Relaxed surfaces of La4CuO7 (C2/m)

Miller indices refer to the conventional cell with roughly a = 13.3 Å, b = 4.1 Å, c = 9.3 Å, beta = 132.9°. A slab's termination, or an adsorbate's site, needn't be the most stable one. Unless it was free, the lattice is the bulk crystal's, which may come from another functional.

A (20-1) slab (4 Cu, 16 La and 28 O atoms), relaxed in r2SCAN:
48
Lattice="7.039 0 0 2.3272 7.7531 0 0 0 28.1202" pbc="T T F"
O 3.332 3.226 7.948
O 4.495 7.102 7.948
La 1.701 1.602 8.451
La 2.865 5.479 8.451
O 6.345 0.208 8.965
O 7.509 4.084 8.965
La 5.178 2.671 9.343
La 6.342 6.548 9.343
O 3.44 1.08 9.801
O 4.604 4.957 9.801
Cu 7.029 0.003 10.721
O 0.621 1.926 10.72
Cu 8.193 3.879 10.721
O 1.784 5.803 10.72
O 4.712 2.811 11.664
O 5.875 6.688 11.664
La 2.939 1.231 12.178
La 4.102 5.107 12.178
O 1.769 3.695 12.547
O 2.932 7.571 12.547
La 6.525 2.267 12.968
La 7.688 6.144 12.968
O 4.949 0.627 13.602
O 6.112 4.504 13.602
O 2.306 1.421 14.518
O 3.47 5.297 14.518
La 1.894 3.657 15.152
La 3.058 7.534 15.152
O 6.65 2.23 15.573
O 7.813 6.106 15.573
La 4.316 0.817 15.942
La 5.48 4.694 15.942
O 3.707 3.113 16.456
O 4.87 6.99 16.456
O 6.634 0.122 17.4
Cu 7.265 2.045 17.399
O 7.798 3.998 17.4
Cu 8.429 5.922 17.399
O 3.815 0.968 18.32
O 4.978 4.845 18.32
La 3.241 3.253 18.777
La 4.404 7.13 18.777
O 0.909 1.84 19.155
O 2.073 5.717 19.155
La 5.553 0.446 19.669
La 6.717 4.323 19.669
O 5.087 2.699 20.172
O 6.251 6.576 20.172

A (111) slab (8 Cu, 32 La and 56 O atoms), relaxed in r2SCAN:
96
Lattice="9.0726 0 0 -3.2764 13.5788 0 0 0 27.4655" pbc="T T F"
O 7.469 0.184 8.331
O 4.635 3.031 8.417
O 3.052 9.878 8.507
O 1.939 5.923 8.661
O 0.335 12.747 8.655
La 6.793 2.319 8.984
La 5.188 9.299 9.067
La 4.163 5.156 9.244
O -1.455 8.643 9.216
La 2.645 12.17 9.157
Cu 9.021 0.001 9.338
O 0.368 1.889 9.302
Cu 7.397 6.795 9.296
La 3.218 1.44 9.436
O 7.055 4.975 9.383
La 1.701 8.209 9.45
O 5.519 11.676 9.482
La 0.547 4.507 9.618
La -1.005 11.312 9.619
O 3.921 7.593 9.949
O 5.356 0.89 10.118
O 2.624 3.654 10.328
O 0.884 10.271 10.397
O -1.935 13.392 10.654
O -0.142 6.554 10.854
O 7.39 2.588 11.273
O 5.709 9.375 11.333
O 4.656 5.315 11.55
O 3.036 12.103 11.512
La 0.458 1.809 11.902
La -1.163 8.612 11.851
La 6.915 4.773 12.142
O 1.664 8.028 12.111
O 3.152 1.315 12.153
O 0.585 4.429 12.244
Cu 1.109 6.242 12.233
La 5.281 11.572 12.197
Cu -0.587 13.068 12.223
O -1.085 11.249 12.266
La 5.896 0.89 12.364
La 4.285 7.669 12.352
La 3.261 3.85 12.6
La 1.612 10.667 12.574
O 6.534 7.097 12.917
O 8.155 0.303 12.963
O 5.368 3.06 13.293
O 3.683 9.85 13.355
O 2.341 5.942 13.685
O 0.87 12.767 13.78
O -0.472 8.86 14.111
O 1.119 2.071 14.173
O 7.404 4.828 14.502
O 5.749 11.613 14.548
La 3.226 1.281 14.865
La 1.599 8.042 14.891
La 0.591 4.241 15.102
La -1.075 11.04 15.114
O 5.903 0.702 15.222
Cu 3.798 5.641 15.242
O 4.296 7.46 15.199
Cu 2.102 12.468 15.233
La 8.644 0.358 15.323
O 3.335 3.816 15.313
La 7.003 7.137 15.269
O 1.547 10.681 15.355
La 6.029 3.321 15.563
La 4.374 10.097 15.615
O -1.445 13.394 15.916
O 0.174 6.606 15.953
O 6.574 9.335 16.133
O 8.17 2.543 16.192
O 3.353 12.155 16.611
O 5.146 5.317 16.811
O 3.863 1.476 17.138
O 2.327 8.438 17.069
O 1.131 4.241 17.348
O -0.711 11.116 17.516
La 5.94 0.623 17.847
La 4.216 7.397 17.847
La 3.269 3.691 18.03
O 6.765 7.033 17.983
La 1.509 10.5 18.016
O 8.505 0.155 18.082
Cu 6.539 5.13 18.127
O 6.119 3.242 18.164
O 4.666 10.067 18.25
Cu 4.887 11.914 18.17
La -0.952 13.553 18.221
La 0.566 6.539 18.308
La -1.978 9.41 18.399
La -0.306 2.811 18.482
O 2.876 5.963 18.811
O 1.272 12.786 18.805
O 1.852 2.1 19.048
O 0.159 8.831 18.958
O -0.982 4.947 19.135

A (20-3) slab (8 Cu, 32 La and 56 O atoms), relaxed in r2SCAN with the first 40 atoms held:
96
Lattice="8.0948 0 0 2.0238 15.3131 0 0 0 27.2899" pbc="T T F"
O 2.024 12.303 11.699
O 6.071 12.303 11.699
La 2.024 2.741 12.117
La 6.071 2.741 12.117
La 4.047 6.173 12.075
La 8.095 6.173 12.075
Cu 2.024 8.704 12.176
O 4.047 8.704 12.176
Cu 6.071 8.704 12.176
O 8.095 8.704 12.176
La 2.024 14.667 12.234
La 6.071 14.667 12.234
La 4.048 11.235 12.277
La 8.095 11.235 12.277
O 2.024 5.105 12.653
O 6.071 5.105 12.653
O 4.047 1.744 12.936
O 8.095 1.744 12.936
O 2.024 9.979 13.593
O 6.071 9.979 13.593
O 4.047 13.433 13.696
O 8.095 13.433 13.696
O 4.047 6.355 14.354
O 8.095 6.355 14.354
O 2.024 2.994 14.637
O 6.071 2.994 14.637
La 2.024 12.177 15.013
La 6.071 12.177 15.013
La 4.047 8.745 15.055
La 8.095 8.745 15.055
O 2.024 14.708 15.114
Cu 4.048 14.708 15.114
O 6.071 14.708 15.114
Cu 8.095 14.708 15.114
La 4.047 1.926 15.215
La 8.095 1.926 15.215
La 2.024 5.358 15.173
La 6.071 5.358 15.173
O 4.047 11.109 15.591
O 8.095 11.109 15.591
O 4.047 1.408 8.268
O 8.094 1.408 8.268
O 2.024 9.535 8.527
O 6.071 9.535 8.527
O 4.047 6.309 8.677
O 8.095 6.309 8.677
La 2.023 0.378 8.923
La 6.071 0.378 8.923
O 2.023 14.095 9.205
O 6.07 14.095 9.205
La 2.023 5.288 9.272
La 6.071 5.288 9.272
La 4.048 8.619 9.27
La 8.095 8.619 9.27
La 2.024 11.872 9.256
La 6.071 11.872 9.256
Cu 4.047 2.819 9.423
Cu 8.094 2.82 9.423
O 2.023 2.859 9.527
O 6.07 2.859 9.527
O 4.048 11.032 10.012
O 8.095 11.032 10.012
O 4.047 4.207 10.691
O 8.095 4.207 10.69
O 2.023 7.384 10.761
O 6.071 7.384 10.761
O 2.024 0.245 11.314
O 6.071 0.245 11.314
O 2.024 7.854 15.976
O 6.071 7.854 15.976
O 2.024 0.715 16.529
O 6.071 0.715 16.529
O 4.048 3.892 16.599
O 8.095 3.892 16.599
O 2.024 12.38 17.278
O 6.071 12.38 17.278
O 2.025 5.24 17.763
O 6.072 5.24 17.763
Cu 4.048 5.279 17.867
Cu 8.095 5.279 17.867
La 2.024 2.811 18.018
La 6.071 2.811 18.018
La 4.047 11.54 18.033
La 8.095 11.54 18.033
La 2.024 14.793 18.019
La 6.071 14.793 18.019
O 4.049 9.317 18.084
O 8.096 9.317 18.084
La 2.024 7.72 18.367
La 6.072 7.72 18.367
O 4.048 1.79 18.613
O 8.095 1.79 18.613
O 4.047 13.877 18.763
O 8.095 13.877 18.763
O 4.048 6.69 19.022
O 8.095 6.691 19.022

A (001) slab (8 Cu, 32 La and 56 O atoms, net moment 0.8 μB), relaxed in r2SCAN with the first 36 atoms held:
96
Lattice="6.9842 0 0 -2.2933 15.4952 0 0 0 28.3886" pbc="T T F"
La 5.369 0.489 11.982
La -0.443 4.363 11.982
La 0.73 8.237 11.982
La 1.903 12.11 11.982
O 3.111 1.173 12.54
O 4.284 5.046 12.54
O 5.456 8.92 12.54
O -0.355 12.794 12.54
La 3.022 3.314 13.529
La 4.195 7.188 13.529
La -1.617 11.061 13.529
La -0.444 14.935 13.529
O 5.509 2.561 13.838
O -0.302 6.435 13.838
O 0.871 10.309 13.838
O 2.043 14.182 13.838
O 6.615 0.112 14.551
Cu 0.218 2.049 14.551
O 0.804 3.985 14.551
Cu 1.39 5.922 14.551
O 1.977 7.859 14.551
Cu 2.563 9.796 14.551
O 3.149 11.733 14.551
Cu 3.736 13.67 14.551
O 1.91 1.536 15.264
O 3.083 5.41 15.264
O 4.255 9.284 15.264
O -1.556 13.158 15.264
La 4.397 0.783 15.573
La 5.57 4.657 15.573
La -0.242 8.531 15.573
La 0.931 12.405 15.573
O 4.308 2.925 16.561
O 5.481 6.798 16.561
O -0.33 10.672 16.561
O 0.842 14.546 16.561
O 1.183 5.392 7.549
O 2.093 11.952 7.604
O 0.347 1.94 7.835
Cu 1.309 3.553 7.831
Cu 2.616 6.449 7.777
Cu 0.326 0.066 7.923
Cu 3.869 12.09 7.877
O 4.072 13.984 8.004
O 3.95 7.231 8.656
O 5.198 11.174 8.738
La -0.644 6.529 8.836
La 0.547 10.587 8.786
La 1.724 14.152 8.828
La 5.185 2.64 8.883
O 2.835 3.365 8.886
O -0.519 15.023 8.923
O -0.537 8.616 9.744
O 4.179 0.865 9.8
O 5.291 4.757 9.826
O 0.563 12.496 9.958
La 1.837 1.551 10.377
La 4.183 9.323 10.373
La -1.683 13.241 10.398
La 2.986 5.392 10.476
O 1.822 10.017 10.672
O 6.422 2.311 10.801
O 0.614 6.17 10.768
O 2.921 13.883 10.828
O 3.06 7.54 11.62
O 4.223 11.38 11.617
O -1.615 15.305 11.649
O 1.862 3.676 11.657
La 2.039 3.61 17.132
La 3.212 7.486 17.135
La 4.385 11.361 17.131
La -1.427 15.232 17.129
O 5.602 0.419 17.433
O -0.209 4.293 17.431
O 0.964 8.166 17.43
O 2.137 12.039 17.433
O 1.014 1.808 18.437
O 2.187 5.681 18.438
O 3.36 9.554 18.438
O 4.533 13.429 18.437
La 5.607 2.53 18.684
La -0.204 6.405 18.685
La 0.969 10.28 18.684
La 2.141 14.153 18.684
O 3.29 3.233 19.303
O 4.462 7.107 19.303
O -1.349 10.981 19.303
O -0.177 14.855 19.303
O 4.499 0.753 20.092
O 5.673 4.626 20.092
O -0.139 8.499 20.091
O 1.033 12.373 20.092
La 2.422 1.381 20.226
La 3.596 5.254 20.226
La 4.769 9.129 20.226
La -1.044 13.003 20.226
